Relaxed structures: V2AuS4

In V2AuS4, a fraction x of the Au atoms was replaced by Ag. Every composition used one cell of 14 atoms with 2 of these sites, and the atoms and the lattice relaxed.

V2AuS4 (Imm2), relaxed in PBEsol (VASP):
{"group": "Imm2", "cell": {"a": 3.137, "b": 14.865, "c": 5.467}, "sites": [["Au", "2b", 0, 0.5, 0.001], ["S", "4d", 0, 0.1523, 0], ["S", "4d", 0, 0.3467, 0.0011], ["V", "4d", 0, 0.2503, 0.6678]]}

V4AgAuS8 (Cm), relaxed in PBEsol (VASP):
{"group": "Cm", "cell": {"a": 6.298, "b": 14.99, "c": 6.274, "beta": 119.88}, "sites": [["Ag", "2a", 0.4973, 0.5, 0.0009], ["Au", "2a", 0.0009, 0, 0.4994], ["S", "4b", 0.0003, 0.3461, 0.5007], ["S", "4b", 0.0007, 0.1545, 0.0007], ["S", "4b", 0.001, 0.3479, 0.9998], ["S", "4b", 0.0016, 0.1531, 0.5003], ["V", "4b", 0.1669, 0.2508, 0.332], ["V", "4b", 0.1691, 0.2496, 0.8357]]}

V2AgS4 (Imm2), relaxed in r2SCAN (VASP):
{"group": "Imm2", "cell": {"a": 3.2, "b": 15.213, "c": 5.546}, "sites": [["Ag", "2a", 0, 0, 0.0033], ["S", "4d", 0, 0.1553, 0.9984], ["S", "4d", 0, 0.3451, 0.9987], ["V", "4d", 0, 0.2498, 0.3319]]}

V2AgS4 (Imm2), relaxed in PBEsol (VASP):
{"group": "Imm2", "cell": {"a": 3.138, "b": 15.123, "c": 5.449}, "sites": [["Ag", "2b", 0, 0.5, 0.9971], ["S", "4d", 0, 0.1536, 0.0011], ["S", "4d", 0, 0.3455, 0.0014], ["V", "4d", 0, 0.2502, 0.6682]]}
